Relaxed surfaces of ZrBeSi (P63/mmc)

Miller indices refer to the conventional cell with roughly a = 3.7 Å, c = 7.2 Å. A slab's termination, or an adsorbate's site, needn't be the most stable one. Unless it was free, the lattice is the bulk crystal's, which may come from another functional.

A (10-12) slab (10 Be, 10 Si and 10 Zr atoms), relaxed in r2SCAN:
30
Lattice="3.7289 0 0 0 9.7007 0 0 0 25.4412" pbc="T T F"
Si 1.864 3.357 7.438
Be 0 8.381 7.547
Zr 1.864 0.516 7.996
Zr 0 5.291 8.02
Si 1.864 7.422 8.116
Be 0 2.581 8.181
Si 0 1.182 9.878
Be 1.864 6.055 9.884
Zr 1.864 3.258 10.317
Zr 0 8.097 10.293
Be 1.864 0.465 10.713
Si 0 5.319 10.718
Be 0 3.898 12.341
Si 1.864 8.737 12.316
Zr 0 1.1 12.721
Zr 1.864 5.951 12.721
Si 1.864 3.165 13.125
Be 0 8.004 13.1
Be 1.864 1.736 14.728
Si 0 6.583 14.723
Zr 0 3.805 15.149
Zr 1.864 8.644 15.124
Si 0 1.019 15.563
Be 1.864 5.846 15.557
Si 1.864 4.479 17.325
Be 0 9.32 17.26
Zr 1.864 1.685 17.445
Zr 0 6.611 17.422
Be 0 3.521 17.894
Si 1.864 8.544 18.003

A (11-24) slab (16 Be, 16 Si and 16 Zr atoms), relaxed in r2SCAN:
48
Lattice="6.4586 0 0 0 10.3927 0 0 0 24.0895" pbc="T T F"
Si 5.395 5.15 7.404
Si 1.064 10.346 7.404
Be 5.39 0.075 7.604
Zr 0.014 2.469 7.635
Be 1.069 5.271 7.604
Zr 6.444 7.666 7.635
Si 2.157 3.745 8.672
Be 4.34 3.763 8.696
Si 4.302 8.941 8.672
Be 2.118 8.959 8.696
Zr 3.188 1.141 8.828
Zr 3.27 6.337 8.828
Si 5.374 2.438 10.085
Be 1.084 2.473 10.113
Zr 6.452 5.031 10.137
Si 1.085 7.634 10.085
Be 5.375 7.67 10.113
Zr 0.007 10.228 10.137
Si 2.148 1.108 11.391
Be 4.304 1.096 11.382
Zr 3.233 3.721 11.352
Be 2.155 6.293 11.382
Si 4.311 6.304 11.391
Zr 3.226 8.917 11.352
Zr 6.455 2.348 12.738
Si 1.081 4.961 12.699
Be 5.384 4.972 12.707
Zr 0.003 7.544 12.738
Be 1.074 10.168 12.707
Si 5.377 10.157 12.699
Zr 3.236 1.037 13.952
Be 2.145 3.595 13.976
Si 4.314 3.63 14.004
Zr 3.223 6.233 13.952
Si 2.145 8.827 14.004
Be 4.313 8.791 13.976
Zr 0.041 4.927 15.262
Zr 6.418 10.124 15.262
Si 1.072 2.323 15.418
Be 5.348 2.306 15.393
Be 1.111 7.502 15.393
Si 5.386 7.52 15.418
Be 2.161 0.797 16.485
Zr 3.215 3.599 16.455
Be 4.298 5.993 16.485
Zr 3.244 8.795 16.455
Si 4.293 0.919 16.685
Si 2.165 6.115 16.685

A (20-23) slab (16 Be, 16 Si and 16 Zr atoms), relaxed in r2SCAN with the first 19 atoms held:
48
Lattice="3.7289 0 0 1.8644 17.4187 0 0 0 25.9587" pbc="T T F"
Zr 1.864 13.827 10.967
Si 3.729 15.929 11.078
Be 1.864 6.92 11.526
Zr 3.729 9.023 11.637
Be 1.864 11.125 11.749
Si 3.729 2.117 12.197
Zr 1.864 4.219 12.308
Si 3.729 6.322 12.42
Be 3.729 14.732 12.868
Zr 1.864 16.834 12.979
Be 1.864 1.518 13.091
Si 1.864 9.928 13.538
Zr 3.729 12.031 13.65
Si 1.864 14.133 13.762
Be 3.729 5.124 14.209
Zr 1.864 7.227 14.321
Be 3.729 9.329 14.433
Si 1.864 0.321 14.88
Zr 3.729 2.423 14.992
Be 1.864 1.023 7.504
Zr 3.729 2.819 7.781
Si 1.864 13.501 8.09
Si 3.729 0.187 8.228
Zr 3.729 15.491 8.422
Be 3.729 8.88 8.876
Be 3.729 12.844 8.937
Zr 1.864 10.774 9.056
Si 1.864 3.934 9.41
Si 1.864 8.041 9.582
Zr 3.729 5.954 9.759
Be 1.864 16.513 10.156
Zr 1.864 1.199 10.291
Be 3.729 3.302 10.396
Si 3.729 11.708 10.817
Si 1.864 4.531 15.151
Zr 3.729 15.076 15.515
Be 1.864 12.928 15.569
Be 1.864 17.085 15.8
Zr 1.864 10.356 16.216
Si 3.729 8.216 16.383
Si 3.729 12.434 16.658
Zr 3.729 5.452 16.915
Be 1.864 3.339 17.017
Be 1.864 7.348 17.082
Zr 1.864 0.616 17.558
Si 1.864 15.809 17.614
Si 3.729 2.634 17.85
Be 3.729 14.568 17.937

A (10-11) slab (20 Be, 20 Si and 20 Zr atoms), relaxed in r2SCAN:
60
Lattice="3.7289 0 0 0 15.8515 0 0 0 29.7455" pbc="T T F"
Be 1.864 1.332 7.71
Zr 0 3.15 7.688
Be 0 9.976 8.15
Si 0 0.606 8.547
Si 1.864 8.821 8.684
Si 0 12.266 9.015
Si 1.864 4.588 9.079
Zr 0 6.693 9.111
Zr 1.864 14.393 9.09
Be 0 4.102 10.167
Be 1.864 11.981 10.186
Zr 1.864 1.997 10.406
Zr 0 9.891 10.636
Be 0 15.728 10.633
Be 1.864 7.889 10.701
Si 1.864 15.309 11.643
Si 0 7.384 11.708
Zr 1.864 5.302 11.884
Zr 0 13.201 11.855
Si 0 3.217 12.144
Si 1.864 11.15 12.201
Be 1.864 2.765 13.131
Be 0 10.703 13.199
Zr 0 0.673 13.367
Zr 1.864 8.606 13.436
Be 1.864 14.427 13.608
Be 0 6.498 13.67
Si 1.864 6.061 14.644
Si 0 13.981 14.583
Zr 0 3.978 14.873
Zr 1.864 11.904 14.873
Si 1.864 1.896 15.102
Si 0 9.827 15.162
Be 0 1.458 16.076
Be 1.864 9.382 16.137
Zr 1.864 15.202 16.309
Zr 0 7.284 16.378
Be 0 13.106 16.547
Be 1.864 5.192 16.614
Si 1.864 12.658 17.544
Si 0 4.739 17.601
Zr 1.864 2.655 17.861
Zr 0 10.608 17.891
Si 0 0.573 18.037
Si 1.864 8.499 18.103
Be 1.864 0.068 19.044
Be 0 8.081 19.112
Zr 0 13.918 19.109
Zr 1.864 5.96 19.339
Be 0 3.855 19.578
Be 1.864 11.827 19.56
Zr 0 1.264 20.634
Si 1.864 3.369 20.666
Zr 1.864 9.415 20.656
Si 0 11.542 20.731
Si 1.864 14.987 21.061
Si 0 7.351 21.199
Be 0 13.832 21.595
Be 1.864 6.625 22.035
Zr 0 4.807 22.057
